Relaxed point defects in HgZn2Te3 (Cc)

Each is one defect in a periodic cell, named by the atoms that it adds and removes. Nearby atoms may have rearranged, and its site needn't be the most stable one. Unless it was free, the lattice is the bulk crystal's, which may come from another functional.

One interstitial F atom (FHg8Te24Zn16, charge +1), loosely relaxed in r2SCAN+rVV10:
49
Lattice="-6.3148 6.6098 7.174 -6.3148 -6.6098 7.174 8.904 6.6098 7.1857" pbc="T T T"
Te 0.092 1.219 2.83
Hg -1.233 -1.144 3.542
Te -1.853 3.447 6.049
Te -4.942 -3.13 6.345
Te -5.338 1.065 6.262
Te -1.205 -1.225 6.38
Te -5.172 5.428 6.383
Te 2.586 5.394 6.365
Hg -2.727 0.934 7.2
Zn 5.057 5.542 7.234
Zn -2.719 5.664 7.223
Zn -6.379 3.271 7.251
F -0.242 3.284 7.312
Zn 1.789 3.203 7.441
Te -2.593 5.507 9.839
Te -2.399 -3.459 9.884
Te -6.366 -1.042 9.865
Te -6.227 3.151 9.882
Te 5 5.546 9.875
Te -2.418 1.294 9.965
Te 1.486 3.146 10.022
Te 1.341 7.852 10.01
Zn -7.501 -3.237 10.644
Hg -3.655 -1.111 10.689
Hg 0.091 5.464 10.736
Zn -7.573 1.093 10.822
Zn 0.06 1.092 10.82
Zn -3.772 3.37 10.826
Zn -3.724 7.696 10.8
Zn 3.822 7.693 10.824
Zn 0.047 9.966 10.844
Zn 3.94 3.373 10.91
Te -7.693 1.085 13.45
Te -3.812 7.641 13.439
Te -0.116 1.104 13.463
Te -3.746 3.44 13.478
Te 0.078 10.093 13.48
Te 0.052 5.323 13.58
Hg -1.117 7.73 14.342
Hg -5.038 1.115 14.379
Hg 2.541 1.235 14.364
Zn -1.286 3.25 14.413
Zn -8.789 3.265 14.428
Zn -5.047 5.53 14.413
Zn 2.517 5.475 14.423
Te -5.145 5.523 17.037
Te -1.15 3.177 17.1
Te -1.135 7.862 17.17
Hg -2.481 5.539 17.899

One interstitial F atom (FHg8Te24Zn16, atomic moments summing to 0.7 μB), relaxed in r2SCAN+rVV10:
49
Lattice="-6.3148 6.6098 7.174 -6.3148 -6.6098 7.174 8.904 6.6098 7.1857" pbc="T T T"
Te 0.083 1.242 2.821
Hg -1.205 -1.131 3.551
Te -1.788 3.506 5.96
Te -5.281 1.069 6.241
Te -4.925 -3.126 6.397
Te -1.216 -1.208 6.388
Te 2.559 5.342 6.39
Te -5.168 5.45 6.393
Hg -2.594 1.094 7.127
Zn 5.037 5.525 7.237
Zn -2.682 5.624 7.2
Zn 1.631 3.2 7.521
F -0.265 3.273 7.797
Te -6.375 -1.053 9.841
Te -6.237 3.149 9.848
Te -2.589 5.519 9.83
Te -2.398 -3.457 9.905
Te -2.411 1.279 9.943
Te 5.017 5.539 9.883
Te 1.326 7.832 9.989
Te 1.581 3.121 10.138
Zn -7.602 -3.234 10.581
Hg -3.673 -1.095 10.708
Hg 0.104 5.413 10.705
Zn -7.561 1.085 10.815
Zn 0.068 1.093 10.811
Zn -3.774 3.362 10.769
Zn -3.737 7.69 10.814
Zn 3.813 7.696 10.799
Zn 0.059 9.961 10.835
Zn 4.018 3.364 10.976
Te -7.692 1.095 13.446
Te -0.14 1.084 13.446
Te -3.779 3.447 13.414
Te -3.86 7.678 13.459
Te 0.079 10.083 13.475
Te 0.046 5.336 13.565
Zn -1.326 3.25 14.335
Hg -1.161 7.728 14.333
Hg -5.018 1.103 14.351
Hg 2.512 1.228 14.353
Zn -5.054 5.528 14.401
Zn 2.522 5.511 14.395
Zn 2.545 9.87 14.394
Zn -8.762 3.274 14.45
Te -1.212 3.152 16.963
Te -5.129 5.519 17.032
Te -1.126 7.842 17.173
Hg -2.447 5.488 17.92

One interstitial F atom (FHg16Te48Zn32, charge -1), relaxed in r2SCAN+rVV10:
97
Lattice="5.0202 0 -14.3539 -15.2188 0 -0.0117 -7.6094 13.2197 -0.0058" pbc="T T T"
Zn -6.386 3.243 -14.284
Zn 1.221 3.263 -14.34
Zn -10.193 5.531 -14.342
Zn -2.581 5.537 -14.346
Hg -14.018 7.768 -14.252
Te -13.915 12.148 -11.871
Te -2.566 9.76 -11.762
Te -6.398 3.016 -11.667
Te 1.289 3.207 -11.703
Te -2.708 5.502 -11.719
Te -10.296 5.563 -11.714
Te -10.112 9.744 -11.739
Te -6.547 12.135 -11.75
Te -10.229 1.259 -11.604
Te -2.52 1.271 -11.562
Te -6.34 7.828 -11.572
Te -14.04 7.995 -11.479
Hg -7.592 5.399 -10.875
Zn -0.022 1.122 -10.785
Zn -11.459 3.402 -10.783
Zn -3.943 3.352 -10.79
Hg -0.027 5.557 -10.827
Zn -11.53 7.709 -10.801
Zn -3.84 7.687 -10.795
Zn -7.663 9.952 -10.78
Hg -11.338 12.081 -10.786
Hg -3.886 12.069 -10.806
Zn -15.447 10.375 -10.653
Zn -7.857 0.681 -10.641
F -16.371 12.11 -10.002
Te -0.134 1.094 -8.144
Te -7.721 1.156 -8.056
Te -11.364 3.451 -8.129
Te -3.749 3.463 -8.134
Te -11.537 7.689 -8.147
Te -3.938 7.714 -8.148
Te -7.571 10.059 -8.134
Te -15.192 5.368 -8.009
Te -7.571 5.41 -8.031
Te -15.123 10.004 -8.037
Te -19.016 11.997 -7.996
Te -11.393 11.999 -7.976
Zn -16.477 12.134 -7.295
Hg -12.7 1.134 -7.203
Hg -5.067 1.172 -7.177
Zn -8.893 3.325 -7.175
Zn -1.29 3.259 -7.176
Zn -12.703 5.522 -7.204
Zn -5.086 5.534 -7.202
Hg -16.513 7.71 -7.199
Hg -8.892 7.746 -7.211
Zn -5.105 9.884 -7.182
Zn -8.894 12.139 -7.205
Zn -12.664 9.839 -7.144
Te -12.808 5.522 -4.564
Te -5.196 5.516 -4.563
Te -16.65 12.134 -4.61
Te -8.99 12.134 -4.564
Te -8.817 3.198 -4.534
Te -1.215 3.169 -4.525
Te -12.608 9.781 -4.511
Te -5.018 9.77 -4.541
Te -12.656 1.241 -4.392
Te -5.04 1.211 -4.368
Te -16.45 7.808 -4.393
Te -8.837 7.821 -4.394
Zn -10.142 1.103 -3.634
Zn -2.537 1.084 -3.596
Zn -6.349 3.35 -3.584
Zn -13.968 3.368 -3.573
Hg -10.18 5.473 -3.566
Hg -2.571 5.456 -3.56
Zn -13.948 7.695 -3.608
Zn -6.337 7.691 -3.597
Zn -17.753 9.952 -3.629
Zn -10.132 9.96 -3.603
Hg -14.031 12.07 -3.639
Hg -6.345 12.077 -3.599
Te -10.244 1.126 -1.009
Te -2.652 1.093 -0.965
Te -14.059 7.7 -0.973
Te -6.438 7.695 -0.967
Te -17.679 10.017 -0.996
Te -10.069 10.07 -0.965
Te -13.865 3.468 -0.94
Te -6.267 3.457 -0.942
Te -17.718 5.41 -0.771
Te -10.106 5.385 -0.769
Te -21.498 12.011 -0.811
Te -13.915 12.008 -0.824
Zn -18.958 12.137 -0.12
Hg -15.214 1.163 -0.04
Hg -7.618 1.152 -0.009
Hg -11.408 7.774 -0.026
Zn -15.222 9.878 -0.03
Zn -7.602 9.865 -0.031
Zn -11.418 12.138 -0.026
